Relaxed crystal structures

Cs4BeP2 (R-3m), relaxed in r2SCAN+rVV10:
{"group": "R-3m", "cell": {"a": 6.041, "c": 26.304}, "sites": [["Cs", "6c", 0, 0, 0.2093], ["Cs", "6c", 0, 0, 0.3693], ["Be", "3a", 0, 0, 0], ["P", "6c", 0, 0, 0.0754]]}

Cs4BeN2 (R-3m), no spin, relaxed in r2SCAN+rVV10:
{"group": "R-3m", "cell": {"a": 5.532, "c": 21.775}, "sites": [["Cs", "6c", 0, 0, 0.2061], ["Cs", "6c", 0, 0, 0.3795], ["Be", "3a", 0, 0, 0], ["N", "6c", 0, 0, 0.0711]]}

Rb4MgP2 (R-3m), relaxed in r2SCAN+rVV10:
{"group": "R-3m", "cell": {"a": 5.958, "c": 27.516}, "sites": [["Rb", "6c", 0, 0, 0.2094], ["Rb", "6c", 0, 0, 0.3956], ["Mg", "3a", 0, 0, 0], ["P", "6c", 0, 0, 0.0865]]}

Na4CaBi2 (R3m), relaxed in r2SCAN+rVV10:
{"group": "R3m", "cell": {"a": 5.291, "c": 26.174}, "sites": [["Bi", "3a", 0, 0, 0.007], ["Ca", "3a", 0, 0, 0.1289], ["Na", "3a", 0, 0, 0.2677], ["Na", "3a", 0, 0, 0.3881], ["Bi", "3a", 0, 0, 0.5123], ["Na", "3a", 0, 0, 0.6499], ["Na", "3a", 0, 0, 0.8832]]}

Na4MgBi2 (R3m), relaxed in r2SCAN+rVV10:
{"group": "R3m", "cell": {"a": 5.227, "c": 24.982}, "sites": [["Bi", "3a", 0, 0, 0.01], ["Mg", "3a", 0, 0, 0.1276], ["Na", "3a", 0, 0, 0.2656], ["Na", "3a", 0, 0, 0.3912], ["Bi", "3a", 0, 0, 0.5135], ["Na", "3a", 0, 0, 0.6521], ["Na", "3a", 0, 0, 0.8778]]}

Na4BaBi2 (R3m), relaxed in r2SCAN+rVV10:
{"group": "R3m", "cell": {"a": 5.4, "c": 27.901}, "sites": [["Bi", "3a", 0, 0, 0.005], ["Ba", "3a", 0, 0, 0.1303], ["Na", "3a", 0, 0, 0.2666], ["Na", "3a", 0, 0, 0.3814], ["Bi", "3a", 0, 0, 0.5208], ["Na", "3a", 0, 0, 0.6474], ["Na", "3a", 0, 0, 0.8892]]}
